Relaxed structures: CsScS2

In CsScS2, every Cs atom was replaced by Na, K or Rb. Each began in the structure of CsScS2, and the atoms and the lattice relaxed within its symmetry.

CsScS2 (P63/mmc), relaxed in PBEsol (VASP):
{"group": "P6_3/mmc", "cell": {"a": 3.833, "c": 15.646}, "sites": [["Cs", "2c", "1/3", "2/3", 0.25], ["S", "4f", "1/3", "2/3", 0.5879], ["Sc", "2a", 0, 0, 0]]}

KScS2 (P63/mmc), relaxed in r2SCAN (VASP):
{"group": "P6_3/mmc", "cell": {"a": 3.825, "c": 14.557}, "sites": [["K", "2c", "1/3", "2/3", 0.25], ["S", "4f", "1/3", "2/3", 0.5965], ["Sc", "2a", 0, 0, 0]]}

KScS2 (P63/mmc), relaxed in PBEsol (VASP):
{"group": "P6_3/mmc", "cell": {"a": 3.781, "c": 14.416}, "sites": [["K", "2c", "1/3", "2/3", 0.25], ["S", "4f", "1/3", "2/3", 0.5969], ["Sc", "2a", 0, 0, 0]]}

RbScS2 (P63/mmc), relaxed in r2SCAN (VASP):
{"group": "P6_3/mmc", "cell": {"a": 3.851, "c": 15.175}, "sites": [["Rb", "2c", "1/3", "2/3", 0.25], ["S", "4f", "1/3", "2/3", 0.5919], ["Sc", "2a", 0, 0, 0]]}

RbScS2 (P63/mmc), relaxed in PBEsol (VASP):
{"group": "P6_3/mmc", "cell": {"a": 3.807, "c": 14.978}, "sites": [["Rb", "2c", "1/3", "2/3", 0.25], ["S", "4f", "1/3", "2/3", 0.5925], ["Sc", "2a", 0, 0, 0]]}

RbScS2 (P63/mmc), held on the lattice of CsScS2, relaxed in r2SCAN (VASP):
{"group": "P6_3/mmc", "cell": {"a": 3.884, "c": 15.91}, "sites": [["Rb", "2c", "1/3", "2/3", 0.25], ["S", "4f", "1/3", "2/3", 0.5893], ["Sc", "2a", 0, 0, 0]]}

RbScS2 (P63/mmc), held on the lattice of CsScS2, relaxed in PBEsol (VASP):
{"group": "P6_3/mmc", "cell": {"a": 3.833, "c": 15.646}, "sites": [["Rb", "2c", "1/3", "2/3", 0.25], ["S", "4f", "1/3", "2/3", 0.5902], ["Sc", "2a", 0, 0, 0]]}
